Relaxed structures from a DFT study of randomly placed interstitial O atoms in NiSi2 (Fm-3m); 12.1 per 100 lattice sites

They can include metastable forms, forms that only their symmetry keeps from distorting, and reference structures, such as a clean host or a free molecule. Many lattices were held, and may come from another functional. Learned potentials proposed many of the starting structures, and made any amorphous part.

A periodic cell (69 Ni, 25 O and 138 Si atoms), relaxed in PBEsol with the lattice free:
232
Lattice="5.5526 -8.4164 8.4227 -11.1085 -8.408 -2.7969 8.2595 -8.3389 -11.1058" pbc="T T T"
Si -1.473 -15.42 -12.506
Ni -0.127 -16.864 -11.157
Ni 2.428 -14.25 -11.116
Ni -2.9 -14.259 -11.013
O 3.595 -12.72 -10.883
Ni 5.666 -10.913 -10.604
Si -1.505 -12.741 -9.95
Si 0.977 -12.682 -9.934
Si 1.269 -18.187 -9.759
O 2.725 -10.214 -9.849
Si -1.429 -18.215 -9.723
Si -1.503 -15.551 -9.73
Si 1.224 -15.501 -9.718
Si 3.994 -15.443 -9.711
Si 6.991 -12.585 -9.562
Si 4.515 -12.431 -9.527
Si 4.3 -9.641 -9.48
Si 7.12 -9.578 -9.547
Si -4.08 -15.337 -9.43
Ni -2.75 -11.271 -8.8
Ni -0.209 -14.014 -8.584
Ni -0.032 -19.756 -8.531
Ni 5.531 -14.068 -8.389
Ni 1.799 -11.185 -8.359
Ni 8.413 -11.146 -8.386
Ni 2.588 -16.763 -8.26
O 3.396 -12.291 -8.286
Ni -2.771 -16.803 -8.177
Ni 5.86 -8.196 -8.158
Ni -5.367 -13.892 -8.009
Si -1.17 -10.228 -7.417
Si 1.345 -18.324 -7.193
Si 6.537 -15.685 -7.179
Si -1.548 -12.709 -7.237
O 2.687 -21.322 -7.119
Si -1.615 -18.419 -7.142
O -0.089 -15.18 -7.076
Si -6.736 -12.234 -7.099
Si 3.952 -18.247 -7.018
Si 4.037 -15.345 -6.99
Si 9.68 -12.593 -7.049
Si -3.908 -12.544 -7.049
Si 6.843 -12.333 -7.038
Si 4.16 -9.542 -7.032
Si 1.007 -12.631 -6.891
Si 7.026 -9.726 -6.888
Si 1.323 -7.01 -6.905
Si 1.108 -20.752 -6.799
Si -4.154 -15.403 -6.772
Si 4.183 -12.667 -6.797
Si 4.206 -20.674 -6.72
Si 1.583 -9.688 -6.749
Si -3.247 -9.547 -6.705
O -0.145 -17.796 -6.573
O -4.21 -10.925 -6.571
Si 4.546 -7.041 -6.591
Si -1.646 -15.586 -6.494
Si 1.476 -15.594 -6.505
Ni 5.403 -10.877 -5.785
Ni 5.258 -17.012 -5.679
O 6.944 -14.928 -5.693
O 9.814 -15.738 -5.56
Ni 8.19 -13.463 -5.578
Ni -0.543 -11.463 -5.621
Ni 2.479 -19.191 -5.543
Ni -2.852 -13.878 -5.52
Ni 2.653 -13.884 -5.508
Ni 2.906 -8.217 -5.522
Ni -5.751 -11.092 -5.359
Ni -2.695 -8.159 -5.075
Ni -0.177 -16.689 -4.953
O 2.599 -20.788 -4.473
Si 1.008 -12.626 -4.375
O 5.36 -12.285 -4.408
Si -1.207 -9.692 -4.374
Si 1.241 -9.511 -4.389
Si 6.69 -18.294 -4.332
Si -9.681 -9.719 -4.338
Si 3.901 -18.112 -4.154
O 8.419 -17.941 -4.16
Si 6.422 -15.616 -4.224
Si 3.925 -15.526 -4.233
Si 12.486 -15.454 -4.167
Si 9.66 -12.484 -4.183
Si -7.002 -9.633 -4.212
Si 6.745 -21.211 -4.109
Si 9.989 -18.57 -4.117
Si -4.18 -15.305 -4.08
Si 9.31 -14.954 -4.096
Si -6.896 -12.581 -4.091
Si -4.293 -12.591 -4.098
Si 6.823 -9.726 -4.132
Si 1.605 -6.915 -4.095
Si -1.53 -6.571 -4.081
Si 4.157 -21.267 -4.003
Si -1.544 -18.241 -4.011
Si -1.486 -15.149 -3.995
Si -1.601 -12.596 -3.996
Si 6.964 -12.576 -3.971
Si -4.28 -9.703 -4.021
Si 4.221 -9.628 -4.032
Si 4.277 -6.984 -3.983
Si -4.191 -6.816 -3.983
Si 1.085 -21.332 -3.914
Si 1.247 -18.122 -3.919
Si 1.296 -15.33 -3.929
O 1.661 -11.109 -3.949
O 2.862 -4.488 -3.905
Si 3.89 -12.93 -3.839
Ni 5.367 -19.586 -2.961
Ni 7.997 -16.424 -3.037
Ni -8.341 -11.009 -3.001
Ni -0.132 -19.757 -2.792
Ni 11.04 -13.993 -2.813
Ni 8.209 -11.077 -2.755
Ni -5.702 -8.272 -2.78
Ni -2.788 -16.581 -2.723
Ni 5.308 -14.48 -2.678
Ni -0.006 -13.783 -2.687
Ni -3.058 -11.305 -2.67
O -1.513 -10.032 -2.714
Ni 2.682 -16.675 -2.587
Ni -5.528 -13.996 -2.61
Ni 0.603 -8.375 -2.567
Ni 5.634 -8.341 -2.62
O -0.847 -7.145 -2.632
Ni -2.895 -5.308 -2.601
Ni 2.974 -11.147 -2.522
Ni 2.953 -5.773 -2.456
Si 6.727 -18.058 -1.785
Si 9.933 -15.778 -1.713
Si 6.948 -12.918 -1.658
Si -6.785 -12.337 -1.613
O -0.92 -2.785 -1.554
Si 1.26 -18.286 -1.464
Si 4.125 -18.248 -1.503
Si -1.418 -18.109 -1.505
Si 3.966 -12.896 -1.463
Si -9.68 -9.797 -1.498
Si -6.963 -9.777 -1.472
Si 1.328 -21.089 -1.358
Si 12.478 -15.39 -1.383
Si -1.378 -15.265 -1.41
Si 9.528 -12.53 -1.416
Si -4.272 -9.728 -1.396
Si -7.127 -7.079 -1.392
Si -4.247 -6.995 -1.39
Si 1.456 -4.256 -1.439
Si -4.31 -4.122 -1.427
Si 4.296 -15.802 -1.252
Si -4.137 -15.357 -1.288
Si 1.312 -15.188 -1.313
Si -1.457 -12.514 -1.291
Si 1.386 -12.502 -1.253
Si 4.221 -9.69 -1.255
Si 6.898 -15.603 -1.249
Si -4.156 -12.631 -1.229
O 5.5 -12.193 -1.172
Si 1.607 -9.796 -1.178
Si 6.982 -9.65 -1.242
Si -0.994 -9.537 -1.174
Si 4.271 -7.042 -1.168
Si -1.597 -6.728 -1.168
Si -1.179 -20.853 -1.128
Si 1.591 -6.942 -1.11
Si -1.653 -4.217 -0.983
O 8.606 -15.546 -0.643
Ni -0.171 -16.758 -0.182
Ni -2.763 -8.382 -0.1
Ni 7.951 -13.836 0.018
Ni -5.64 -11.176 -0.009
Ni 5.809 -17.172 0.102
Ni -2.717 -14.015 0.057
Ni -0.015 -11.153 0.108
Ni 0.018 -5.559 0.083
Ni 2.675 -13.794 0.204
Ni 5.545 -10.905 0.245
Ni 2.896 -8.368 0.187
O 3.871 -15.327 0.324
O 1.332 -16.751 1.063
Si 1.29 -3.923 1.077
Si -1.023 -15.067 1.192
O 9.441 -14.01 1.22
Si -1.486 -18.163 1.277
Si -4.125 -15.478 1.305
Si -6.898 -12.791 1.325
Si -4.211 -12.667 1.335
Si -4.201 -9.774 1.346
Si -1.388 -7 1.337
Si -1.354 -12.555 1.414
Si 6.834 -12.467 1.41
Si -1.479 -9.775 1.4
Si 1.453 -9.723 1.426
Si 7.012 -9.639 1.359
Si 1.421 -7.05 1.436
Si 4.192 -12.491 1.55
Si 1.435 -12.395 1.485
Si 4.189 -9.721 1.544
Si 4.301 -7.075 1.518
O 2.792 -4.561 1.583
Si 4.474 -15.9 1.839
Si 1.635 -15.177 1.781
Ni 8.346 -11.072 2.524
Ni -5.524 -14.293 2.584
Ni -0.059 -8.256 2.647
Ni -2.915 -16.946 2.677
O -1.556 -15.627 2.713
Ni -2.85 -11.252 2.702
Ni 0.196 -13.767 2.844
Ni 2.823 -11.09 2.846
Ni 5.682 -8.44 2.783
Ni 5.58 -14.042 2.95
Ni 2.865 -5.922 2.934
Si 6.909 -12.432 3.875
Si 1.094 -6.692 4.034
Si -4.177 -15.541 4.108
Si -1.48 -12.685 4.059
Si 4.359 -9.804 4.149
Si 7.04 -9.833 4.063
O 0.098 -9.571 4.101
Si 1.438 -12.557 4.25
Si 4.172 -12.536 4.219
Si 4.233 -7.229 4.185
Si -1.241 -15.186 4.331
Si -1.568 -10.075 4.27
Si 1.635 -10.191 4.5
Ni 5.809 -11.267 5.376
Ni -2.908 -14.052 5.476
Ni -5.453 -16.8 5.601
Ni -0.284 -11.669 5.617
Ni 2.998 -8.751 5.67
Si 4.098 -9.652 7.416

A periodic cell (69 Ni, 25 O and 138 Si atoms), relaxed in PBEsol with the lattice free:
232
Lattice="8.2982 8.24 -5.3851 -11.4023 8.4033 -2.9523 0.1716 8.3336 13.8609" pbc="T T T"
Si -1.556 15.274 -6.765
O -4.094 13.888 -6.67
Ni 0.26 11.192 -5.403
Ni -2.769 13.909 -5.254
Si -2.124 9.896 -4.289
Si -7.254 9.681 -4.152
Si -7.271 12.515 -4.191
Si -1.374 12.471 -4.152
Si -4.488 15.238 -4.195
Si -4.459 12.605 -4.123
Si -1.514 15.307 -4.101
Si 1.259 15.26 -4.14
Si 4.246 6.737 -3.96
Si -4.539 9.901 -3.998
Si 1.439 12.459 -3.991
Si 4.105 12.538 -4.019
Si 6.843 7.113 -3.91
Si 1.543 9.635 -3.94
Si 4.178 9.575 -3.894
Si 6.857 9.819 -3.78
O -1.277 9.308 -2.964
Ni -3.206 16.641 -2.979
Ni -8.655 11.125 -2.88
Ni -5.981 13.94 -2.873
Ni -5.773 8.339 -2.78
Ni -0.055 13.856 -2.761
Ni 0.202 8.099 -2.665
Ni 2.896 11.069 -2.659
Ni -3.043 11.376 -2.747
Ni 2.766 5.464 -2.571
Ni -2.592 5.712 -2.504
Ni 5.501 8.217 -2.518
Ni -11.389 8.655 -2.526
Si -1.868 18.044 -1.719
Si -4.542 12.645 -1.565
Si -1.814 12.86 -1.592
Si -1.824 15.34 -1.631
Si -4.659 15.417 -1.634
Si 1.017 15.43 -1.554
Si -4.472 18.106 -1.555
Si -7.196 9.721 -1.521
Si -4.271 9.724 -1.486
Si -7.248 12.497 -1.544
Si -7.06 6.981 -1.408
Si -4.225 7.066 -1.352
Si 1.431 9.656 -1.385
Si -1.644 9.942 -1.392
Si 1.446 12.374 -1.383
Si 4.209 12.437 -1.358
Si 1.413 6.85 -1.256
Si 4.073 6.888 -1.252
Si 6.891 9.703 -1.251
Si -9.917 9.883 -1.332
Si 1.292 4.184 -1.229
Si -1.437 4.284 -1.158
Si -4.036 4.358 -1.222
Si -1.302 7.002 -1.203
Si 4.147 9.673 -1.244
Ni -0.568 16.679 -0.467
Ni -5.733 11.065 -0.348
Ni -3.337 14.171 -0.301
Ni -5.928 16.755 -0.244
Ni -3.102 19.548 -0.237
Ni -8.472 8.337 -0.128
Ni 0.058 10.915 -0.118
O -1.075 12.525 -0.087
Ni -5.606 5.674 0.009
Ni 2.706 8.289 0.038
Ni -2.829 8.436 -0.04
O 1.623 15.004 -0.004
Ni 5.556 11.099 0.1
Ni 2.941 13.589 0.075
Ni -2.808 2.842 0.207
Ni -0.004 5.602 0.161
O -0.442 18.167 0.73
Si -7.157 12.423 0.993
Si -4.505 12.585 0.962
Si -1.934 15.526 1.005
Si -4.568 18.144 1.043
Si -6.995 9.641 1.081
Si -10.066 9.722 1.087
Si -4.61 15.411 1.146
Si -4.33 9.847 1.154
Si -7.202 15.252 1.153
Si -4.185 7.033 1.324
Si -1.428 9.764 1.27
Si -1.795 13.158 1.309
Si 0.669 15.517 1.326
Si 1.401 4.184 1.405
Si -1.449 7.042 1.365
Si 4.101 6.971 1.387
Si 4.043 9.647 1.403
Si 1.295 9.656 1.355
Si 1.451 12.273 1.352
Si 4.461 12.695 1.366
Si -1.96 18.438 1.429
Si -1.576 20.846 1.425
Si -1.379 4.231 1.469
Si 1.353 6.965 1.457
Si 6.962 12.617 1.476
Si 4.132 15.202 1.644
Si 1.122 17.81 1.559
Ni -8.512 10.853 2.119
Ni -3.011 11.47 2.282
Ni -5.869 13.766 2.439
Ni -3.157 16.851 2.429
O -9.491 12.44 2.54
Ni -5.634 8.386 2.605
Ni 0.209 13.8 2.641
Ni -3.073 22.13 2.56
Ni -2.778 5.632 2.667
Ni 2.811 5.553 2.727
Ni -0.104 8.323 2.807
Ni 0.007 2.942 2.879
Ni 2.555 10.777 2.915
O 4.07 12.009 2.871
Ni 5.809 14.12 2.934
Ni -0.494 19.438 2.884
Ni 2.973 16.653 3.124
Si -1.36 12.492 3.579
Si -1.465 9.953 3.698
Si -4.532 10.14 3.729
O -7.479 11.066 3.701
Si -4.125 15.141 3.652
Si -4.303 12.641 3.761
Si -4.46 18.123 3.789
Si -7.108 15.077 3.917
Si -1.4 17.438 3.87
Si -7.047 17.887 3.9
Si 1.206 4.506 4.019
Si -4.242 6.875 4.032
Si 1.62 12.604 3.99
Si 1.186 17.801 4.036
Si -4.291 20.677 3.991
Si -1.54 7.006 4.13
Si 1.395 6.995 4.094
O -3.036 9.429 4.053
Si -10.108 12.776 4.089
Si 1.668 15.086 4.147
Si -1.578 20.988 4.119
Si -1.404 4.336 4.16
Si -6.901 9.543 4.212
Si 4.079 9.531 4.219
Si 1.111 9.707 4.199
Si 7.011 12.49 4.183
Si -0.836 15.117 4.233
O 0.869 19.483 4.247
O -3.052 23.259 4.172
Si -6.77 12.496 4.291
Si 4.561 12.723 4.334
Si 4.398 15.364 4.431
Si 6.904 15.36 4.58
Si 3.913 17.921 4.736
Ni -5.48 16.187 5.012
Ni -0.649 11.188 5.278
Ni -2.101 13.632 5.304
O -3.837 12.797 5.405
Ni -8.364 13.713 5.389
Ni -0.135 5.844 5.508
Ni -3.046 8.212 5.529
Ni 5.567 11.008 5.453
O 0.909 12.303 5.494
Ni 3.077 13.856 5.534
O -4.572 17.916 5.477
O -1.816 18.026 5.457
Ni 2.95 8.021 5.581
Ni -5.71 10.741 5.709
Ni -2.69 19.847 5.693
Ni 0.027 22.254 5.656
Ni 0.507 16.469 5.756
O 1.431 9.412 5.871
Ni 5.581 16.537 6.187
O -6.57 16.577 6.58
Si -4.492 20.773 6.587
Si 1.545 18.334 6.714
Si 1.658 6.67 6.838
Si -1.501 7.202 6.768
Si -1.714 9.783 6.805
Si -7.127 12.301 6.811
Si 4.202 12.289 6.818
Si -4.481 12.243 6.893
O -2.702 14.608 6.911
Si -7.286 15.042 6.939
Si -0.983 14.978 6.873
Si -9.769 15.143 6.877
Si -4.297 15.249 6.887
Si -4.215 9.701 6.993
Si -1.553 17.287 6.959
Si -4.054 18.461 6.998
Si 0.685 10.279 7.132
Si -1.221 12.39 7.146
Si 1.689 12.44 7.095
Si 1.725 15.107 7.111
Si -6.925 18.159 7.109
Si 4.457 18.352 7.09
Si -1.22 20.904 7.12
Si 1.525 20.921 7.06
Si 4.218 15.023 7.177
Si 6.767 15.315 7.582
O 2.923 17.813 7.585
Ni -5.82 13.773 8.011
Ni -2.856 11.395 8.19
Ni 5.47 13.465 8.233
O 1.015 7.234 8.3
Ni -0.544 8.514 8.335
Ni 0.259 13.771 8.323
Ni -3.335 16.909 8.316
O -0.873 18.144 8.258
Ni -8.508 16.393 8.403
Ni -5.628 19.491 8.393
O 1.177 9.618 8.595
Ni 3.353 11.117 8.608
Ni 3.018 16.321 8.745
Si -4.281 12.623 9.391
Si -4.617 15.476 9.364
O -2.847 10.173 9.625
Si -6.986 15.238 9.595
Si -1.24 12.571 9.723
Si 1.582 12.498 9.843
Si -1.036 15.121 9.77
Si 2.145 9.644 9.914
Si -6.693 12.738 9.904
O -3.716 14.149 9.886
Si 1.562 15.067 9.853
Si -9.721 17.889 9.885
Si 4.402 12.503 10.024
Si -9.757 15.425 10.001
Si -1.344 9.656 10.16
O 1.181 9.93 11.246
Ni -0.117 11.363 11.244
Ni -5.139 11.594 11.166
Si -1.264 9.801 12.75

A periodic cell (69 Ni, 25 O and 138 Si atoms), relaxed in PBEsol with the lattice free:
232
Lattice="-2.7481 -13.7065 -0.0677 -11.1602 2.7344 -8.2425 5.8155 -2.8731 -14.0993" pbc="T T T"
O -6.308 -11.093 -21.307
Si -6.646 -9.417 -21.051
Si -4.259 -4.153 -21.012
Si -6.838 -12.643 -20.903
Si -4.098 -1.518 -20.946
Ni -5.393 -13.921 -19.651
Ni -8.031 -11.018 -19.633
Ni -4.934 -8.537 -19.626
Ni -5.635 -2.713 -19.642
O -3.754 -4.64 -19.458
Si -6.569 -7.118 -19.117
Si -7.039 -4.179 -18.572
Si -9.325 -12.591 -18.461
Si -6.55 -9.797 -18.423
Si -1.082 -1.632 -18.313
Si -4.099 -1.523 -18.275
Si -6.851 -1.418 -18.253
Si -6.755 -12.469 -18.19
O -6.494 -5.743 -18.165
Si -3.879 -7.023 -18.116
Si -1.079 -4.429 -18.128
Si -4.227 -12.484 -18.047
Si -1.715 -9.764 -18.033
O -7.096 -8.227 -17.956
Si -4.328 -3.957 -17.997
Si -1.214 -7.098 -17.943
Si -4.145 -9.616 -17.815
O -9.498 -11.142 -17.564
Ni -2.518 -3.057 -17.061
Ni -8.133 -3.044 -17.045
Ni -2.592 -13.86 -16.908
Ni -0.336 -10.855 -16.755
Ni -5.429 -0.105 -16.803
Ni -5.596 -10.984 -16.654
Ni -5.257 -5.611 -16.662
Ni -2.76 -8.283 -16.552
Ni -8.456 -8.226 -16.549
Ni 0.105 -5.713 -16.5
O -2.681 -1.519 -15.894
Si -6.593 -1.782 -15.767
Si -1.079 -15.23 -15.685
Si -1.787 -12.11 -15.58
Si 1.366 -7.351 -15.501
Si 1.246 -9.769 -15.406
Si -6.748 -4.268 -15.415
Si -3.885 -4.262 -15.414
Si -1.265 -4.184 -15.418
Si 1.534 -4.122 -15.434
Si -7.007 -12.285 -15.329
Si -4.228 -12.206 -15.273
Si -6.954 -9.576 -15.271
Si -4.269 -9.521 -15.259
Si -9.657 -12.368 -15.166
Si -9.698 -9.588 -15.223
Si -1.402 -9.571 -15.222
Si -1.356 -6.956 -15.246
Si -4.065 -6.891 -15.245
O 2.981 -6.853 -15.187
Si -6.896 -6.826 -15.247
Si -4.167 -1.092 -15.167
Si -1.196 -1.01 -15.232
Si -9.571 -6.841 -15.138
O -8.024 -1.185 -15.03
Ni 2.914 -11.211 -14.291
Ni 0.063 -2.525 -14.282
Ni 0.467 -14.039 -14.227
O -0.91 -12.63 -14.212
Ni -5.194 -2.828 -14.219
Ni -5.531 -13.479 -13.857
Ni -8.33 -10.923 -13.919
Ni -2.919 -10.763 -13.893
Ni 0.029 -8.261 -13.859
Ni -5.545 -8.156 -13.899
Ni -2.593 -5.597 -13.913
Ni 2.924 -5.361 -13.913
Ni -8.207 -5.427 -13.768
Ni -8.256 0.117 -13.588
Si 3.931 -9.506 -13.107
Si -1.128 -15.126 -12.886
Si 1.836 -15.13 -12.869
Si 1.379 -9.887 -12.858
Si 4.467 -4.075 -12.901
O 0.146 -3.868 -12.89
O -6.613 -2.726 -12.863
Si 1.665 -12.532 -12.727
Si 4.215 -6.936 -12.718
Si -4.034 -4.213 -12.688
Si -1.348 -1.345 -12.701
Si -7.05 -12.357 -12.585
Si -4.098 -12.262 -12.627
Si -1.49 -12.243 -12.624
Si -6.953 -9.56 -12.637
Si -4.045 -6.904 -12.579
Si 1.372 -6.806 -12.629
Si -4.009 -1.394 -12.623
Si -9.586 -12.311 -12.499
Si -1.351 -9.663 -12.527
Si -9.64 -9.623 -12.488
Si -4.24 -9.529 -12.524
Si -1.293 -6.957 -12.476
Si -6.882 -6.903 -12.505
Si -9.595 -6.844 -12.467
Si -1.374 -4.436 -12.39
Si 1.735 -4.279 -12.432
Si -9.556 -4.039 -12.319
Si -9.672 -1.272 -12.333
Si -7.085 -4.223 -12.167
Si -7.162 -1.286 -12.161
Ni 2.583 -8.415 -11.602
Ni 3.186 -2.689 -11.58
Ni -2.653 -13.79 -11.368
Ni 0.149 -11.234 -11.388
Ni -5.706 -10.985 -11.413
Ni -2.594 -2.859 -11.376
Ni -5.4 -5.563 -11.24
Ni -10.984 -5.497 -11.155
Ni -10.954 -11.037 -11.081
Ni -8.284 -8.316 -11.146
Ni -2.7 -8.314 -11.073
Ni -5.532 -0.128 -11.129
Ni 0.083 -5.678 -10.966
Ni -8.436 -2.72 -10.713
Si -0.863 -14.9 -10.333
Si -4.331 -12.566 -10.276
Si -3.978 -1.523 -10.053
Si 1.657 -12.29 -9.992
Si -12.625 -9.758 -10.043
Si -4.31 -9.653 -10.044
Si 1.447 -9.686 -9.994
Si 1.554 -7.123 -9.969
Si 1.695 -4.362 -9.98
Si -1.143 -12.51 -9.857
Si -6.888 -12.435 -9.945
Si -6.784 -6.968 -9.86
Si -3.81 -4.246 -9.938
Si -1.244 -1.535 -9.922
Si -9.436 -9.888 -9.825
Si -6.951 -9.85 -9.819
Si -1.09 -9.696 -9.84
Si -1.208 -7.052 -9.768
Si -3.939 -6.757 -9.803
Si -9.355 -6.655 -9.822
Si -1.131 -4.079 -9.821
Si -9.734 -1.149 -9.789
O -11.995 -8.209 -9.746
Si -6.677 -4.158 -9.738
Si -7.094 -1.216 -9.706
Si -9.741 1.404 -9.697
O 1.475 -2.698 -9.621
Si -7.009 1.24 -9.627
O -3.751 -11.181 -9.466
Si -9.669 -4.204 -9.503
O -11.309 -1.646 -9.331
Ni -2.781 -0.154 -8.805
Ni -5.554 -8.626 -8.621
Ni -4.99 -2.896 -8.642
Ni -13.806 -10.875 -8.453
Ni -10.795 -7.545 -8.455
Ni -8.214 -11.343 -8.43
Ni -2.19 -11.075 -8.351
Ni 0.34 -8.331 -8.423
Ni -2.278 -5.446 -8.421
O -10.108 -9.397 -8.339
Ni -7.87 -5.511 -8.333
Ni 0.051 -13.804 -8.221
O -4.562 -6.95 -8.184
Ni 0.157 -2.713 -8.238
O -6.439 -1.724 -8.239
Ni -8.614 0.031 -8.171
Ni -11.108 -3.046 -7.996
O -3.969 -13.47 -7.759
Si -1.281 -7.209 -7.316
Si 1.589 -4.421 -7.346
Si -6.885 -12.723 -7.205
Si -3.587 -4.046 -7.197
Si -1.022 -9.718 -7.071
O -6.746 -8.496 -7.102
Si 1.778 -6.92 -7.142
Si -9.469 -6.619 -7.096
Si -3.829 -1.431 -7.124
Si -4.209 -9.726 -7.014
Si -0.984 -4.133 -7.004
Si -1.105 -12.386 -6.912
Si -9.488 -4.201 -6.91
O -5.272 -3.961 -6.916
Si -0.988 -1.305 -6.948
Si -6.972 1.245 -6.857
Si -3.632 -12.117 -6.787
Si -3.643 -6.582 -6.788
Si 1.502 -1.353 -6.798
Si -9.691 -9.802 -6.714
Si -7.165 -1.309 -6.746
Si -7.334 -10.055 -6.625
Si -6.82 -4.489 -6.569
Si -7.189 -6.98 -6.481
Ni -5.667 -11.431 -5.889
Ni -2.611 -8.495 -5.923
O -0.52 -6.89 -5.823
Ni -2.36 -2.662 -5.83
Ni 0.57 -5.334 -5.622
Ni -5.505 -0.218 -5.571
Ni -2.469 -13.596 -5.473
Ni 0.236 -10.962 -5.538
Ni -8.076 -3.016 -5.466
O -5.063 -9.608 -5.407
Ni -9.046 -8.006 -5.333
Ni -5.842 -5.894 -4.97
Si -1.07 -4.097 -4.492
O -3.871 -2.986 -4.506
Si -4.248 -12.472 -4.363
Si -1.292 -9.711 -4.371
Si -3.899 -7.006 -4.374
Si -7.004 -12.396 -4.273
Si -1.255 -7.22 -4.331
Si -1.297 -1.234 -4.327
Si -1.091 -12.356 -4.236
Si -7.496 -9.417 -4.196
Si -3.922 -9.445 -4.182
Si 1.521 -1.295 -4.159
Si -4.408 -1.453 -3.943
Si -4.388 -4.48 -3.807
Ni -2.376 -5.644 -3.348
Ni -2.795 -11.156 -3.218
Ni 0.002 -2.494 -2.953
Ni -2.841 -0.126 -2.888
O -4.914 -9.47 -2.767
Si -1.476 -4.074 -2.088
Si -1.531 -9.411 -1.796
Si -4.14 -12.439 -1.66
Si -1.343 -6.891 -1.574
Si -3.931 -9.976 -1.451
Si -1.417 -1.333 -1.431
